Relaxed surfaces of CaAlLiN2 (Pmc21)

Miller indices refer to the conventional cell with roughly a = 3.3 Å, b = 8.7 Å, c = 8.0 Å. A slab's termination, or an adsorbate's site, needn't be the most stable one. Unless it was free, the lattice is the bulk crystal's, which may come from another functional.

A (010) slab (8 Al, 8 Ca, 8 Li and 16 N atoms), relaxed in r2SCAN:
40
Lattice="3.2398 0 0 0 8.0676 0 0 0 30.5621" pbc="T T F"
Ca 0 1.74 7.698
N 1.62 7.977 7.808
Li 1.62 4.796 8.06
Al 0 7.159 8.365
N 0 5.429 8.885
N 1.62 2.891 9.067
Li 1.62 0.68 9.58
Al 0 3.783 9.745
N 0 0.009 10.485
Ca 1.62 6.233 10.562
Ca 1.62 2.009 11.52
N 0 3.894 11.631
Al 0 7.816 12.384
Li 1.62 4.792 12.507
N 1.62 6.884 12.914
N 0 1.375 13.343
Al 0 3.225 13.476
Li 1.62 0.451 14.168
N 1.62 3.913 14.304
Ca 0 5.918 14.582
Ca 0 1.884 15.98
N 1.62 7.947 16.258
Li 1.62 4.485 16.394
Al 0 7.258 17.086
N 0 5.409 17.219
N 1.62 2.85 17.649
Li 1.62 0.758 18.055
Al 0 3.782 18.178
N 0 7.927 18.931
Ca 1.62 6.043 19.042
Ca 1.62 2.199 20
N 0 4.042 20.077
Al 0 7.817 20.817
Li 1.62 4.714 20.982
N 1.62 6.925 21.495
N 0 1.395 21.678
Al 0 3.125 22.198
Li 1.62 0.762 22.502
N 1.62 3.943 22.754
Ca 0 5.774 22.864
